Relaxed structures: P4/nmm BaHfN2(001) on P4mm BaTiO3(100)

1 cell of BaHfN2(001) on 1 of BaTiO3(100), with [010] along [010]; the film is strained by −2.1% and −3.6% in the plane and +3.7% along its normal. The learned potential PET-MAD placed the film on the substrate, for up to three pairs of terminations. DFT then relaxed up to 6 Å on each side of the interface, with the rest of the substrate held and the rest of the film rigid, and the same atoms of each slab alone.

The interface (11 Ba, 6 Hf, 12 N, 15 O and 5 Ti atoms), relaxed in r2SCAN+rVV10:
49
Lattice="3.9762 0 0 0 4.0379 0 0 0 57.6" pbc="T T F"
Ba 0.01 0.02 7.232
O 1.981 1.968 7.186
O 3.968 1.98 9.097
Ti 2.004 2.074 9.079
O 1.986 3.969 9.089
Ba 0.004 0.014 11.137
O 1.986 1.972 11.126
O 0 1.974 13.097
Ti 1.988 2.087 13.097
O 1.988 3.953 13.097
Ba 0 0.013 15.085
O 1.988 1.974 15.085
O 0 1.974 17.073
Ti 1.988 2.087 17.073
O 1.988 3.953 17.073
Ba 0 0.013 19.061
O 1.988 1.974 19.061
O 0.028 1.976 21.053
Ti 1.944 2.093 21.057
O 1.997 3.95 21.052
Ba 3.963 0.013 23.014
O 1.998 1.975 23.033
O 0.013 1.987 25.038
O 1.99 3.97 25.036
Ti 1.964 2.075 25.069
Ba 3.97 0.003 26.875
N 1.989 1.999 27.133
Hf 1.988 2.007 29.12
N 0 2.007 29.926
N 1.988 4.026 29.856
Hf 0 4.026 30.652
N 0 4.026 32.642
Ba 1.989 2.006 32.927
Ba 0.001 4.026 35.501
N 1.989 2.006 35.787
Hf 1.989 2.006 37.782
N 1.989 4.025 38.512
N 0.001 2.006 38.58
Hf 0.001 4.025 39.311
N 0 4.026 41.306
Ba 1.989 2.006 41.591
Ba 0.001 4.026 44.164
N 1.989 2.006 44.45
Hf 1.99 2.005 46.445
N 0.002 2.004 47.239
N 1.991 4.023 47.163
Hf 0 4.022 47.978
N 3.97 4.017 49.961
Ba 1.992 2.001 50.418

The strained slab of P4/nmm BaHfN2(001) alone (6 Ba, 6 Hf and 12 N atoms), relaxed in r2SCAN+rVV10:
24
Lattice="3.9762 0 0 0 4.0379 0 0 0 38.4" pbc="T T F"
Ba 0 4.024 7.434
N 1.991 2.007 7.801
Hf 1.99 2.006 9.783
N 1.99 4.025 10.511
N 0.002 2.006 10.585
Hf 0.002 4.025 11.307
N 0.001 4.026 13.297
Ba 1.99 2.006 13.582
Ba 0.002 4.026 16.156
N 1.99 2.006 16.442
Hf 1.99 2.006 18.437
N 0.002 2.006 19.235
N 1.99 4.025 19.167
Hf 0.002 4.025 19.966
N 0.001 4.026 21.961
Ba 1.99 2.006 22.246
Ba 0.002 4.026 24.819
N 1.99 2.006 25.105
Hf 1.992 2.005 27.1
N 1.992 4.023 27.818
N 0.004 2.004 27.894
Hf 0.002 4.022 28.633
N 3.971 4.017 30.616
Ba 1.993 2.001 31.073
